Relaxed point defects in Ba2Ag2O3 (C2/m)

Each is one defect in a periodic cell, named by the atoms that it adds and removes. Nearby atoms may have rearranged, and its site needn't be the most stable one. Unless it was free, the lattice is the bulk crystal's, which may come from another functional.

N in place of one O atom (Ag16Ba16NO23, charge +1, atomic moments summing to 1.6 μB), loosely relaxed in r2SCAN:
56
Lattice="1.9306 8.0434 -5.6889 1.9306 -8.0434 -5.6889 -12.0098 0 -5.6226" pbc="T T T"
O -6.884 -0.001 -13.815
Ba -4.447 -0.001 -12.945
Ag -8.471 -4.037 -12.595
Ag -8.471 -0.002 -12.615
Ag -8.471 4.034 -12.595
O -3.107 -1.985 -11.339
O -10.075 -0.002 -11.313
O -3.107 1.983 -11.339
Ag 2.307 -0.002 -10.156
Ag -4.725 -1.984 -10.055
Ag -4.725 1.983 -10.055
Ag -4.69 -6.039 -10.029
Ag -4.69 6.037 -10.029
Ba -1.829 -3.989 -9.765
Ba -1.783 -0.001 -9.757
Ba -1.829 3.987 -9.765
Ba -8.762 -1.996 -9.707
Ba -8.762 1.993 -9.707
Ba -8.698 -5.934 -9.621
Ba -8.699 5.93 -9.621
O 0.617 -3.974 -8.986
O 0.726 -0.002 -9.016
O 0.617 3.972 -8.986
O -6.31 -6.01 -8.878
O -6.351 -1.989 -8.913
O -6.351 1.987 -8.913
O -6.309 6.008 -8.878
O -1.837 -6.009 -8.129
O -1.794 -1.99 -8.094
O -1.794 1.988 -8.094
O -1.836 6.008 -8.129
O -8.764 -3.975 -8.022
O -8.87 -0.002 -7.992
O -8.763 3.972 -8.021
Ba 0.552 -5.932 -7.387
Ba 0.555 5.931 -7.386
Ba 0.618 -1.995 -7.3
Ba 0.618 1.993 -7.3
Ba -6.319 -3.99 -7.243
Ba -6.363 -0.001 -7.25
Ba -6.319 3.987 -7.243
Ag -3.456 -6.04 -6.978
Ag -3.42 -1.986 -6.952
Ag -3.42 1.983 -6.952
Ag -3.455 6.038 -6.978
Ag -10.451 -0.005 -6.851
O 1.931 -3.99 -5.693
O -5.039 -1.986 -5.669
O -5.039 1.984 -5.669
O 1.932 3.986 -5.692
Ag 0.325 -4.037 -4.413
Ag 0.326 -0.002 -4.393
Ag 0.325 4.035 -4.413
Ba -3.701 -0.001 -4.062
O -1.262 -0.002 -3.195
N 0.002 -0.002 -0.004

N in place of one O atom (Ag16Ba16NO23, atomic moments summing to 0.8 μB), loosely relaxed in r2SCAN:
56
Lattice="1.9306 8.0434 -5.6889 1.9306 -8.0434 -5.6889 -12.0098 0 -5.6226" pbc="T T T"
O -6.854 -0.003 -13.764
Ba -4.428 -0.003 -12.955
Ag -8.47 -4.024 -12.587
Ag -8.469 -0.004 -12.603
Ag -8.471 4.023 -12.588
O -3.104 -2.003 -11.34
O -3.104 1.999 -11.341
Ag -4.719 -1.997 -10.058
Ag 2.275 -0.003 -10.129
Ag -4.719 1.991 -10.058
Ag -4.705 -6.034 -10.042
Ag -4.705 6.029 -10.043
Ba -8.747 -5.979 -9.655
Ba -1.817 -4.006 -9.748
Ba -8.77 -1.998 -9.692
Ba -1.778 -0.003 -9.747
Ba -8.77 1.993 -9.692
Ba -1.817 4.002 -9.747
Ba -8.747 5.974 -9.655
O 0.615 -3.99 -8.98
O 0.657 -0.003 -8.972
O 0.615 3.985 -8.979
O -6.322 -6.023 -8.892
O -6.341 -2.003 -8.915
O -6.341 1.998 -8.915
O -6.322 6.018 -8.893
O -1.828 -6.022 -8.115
O -1.809 -2.004 -8.092
O -1.809 1.998 -8.092
O -1.829 6.017 -8.115
O -8.769 -3.989 -8.025
O -8.81 -0.003 -8.036
O -8.768 3.984 -8.025
Ba 0.597 -5.981 -7.348
Ba -6.341 -4.007 -7.26
Ba 0.624 -1.995 -7.315
Ba -6.376 -0.003 -7.262
Ba 0.624 1.99 -7.315
Ba -6.34 4.003 -7.26
Ba 0.596 5.976 -7.347
Ag -3.446 -6.035 -6.966
Ag -3.432 -1.999 -6.951
Ag -3.433 1.993 -6.951
Ag -3.446 6.03 -6.965
Ag -10.427 -0.003 -6.876
O 1.925 -3.968 -5.695
O -5.046 -2.004 -5.667
O 1.93 -0.002 -5.689
O -5.047 2 -5.667
O 1.926 3.962 -5.694
Ag 0.318 -4.026 -4.415
Ag 0.317 -0.004 -4.402
Ag 0.317 4.022 -4.416
Ba -3.73 -0.002 -4.051
O -1.3 -0.003 -3.243
N -0.001 -0.003 -0.002
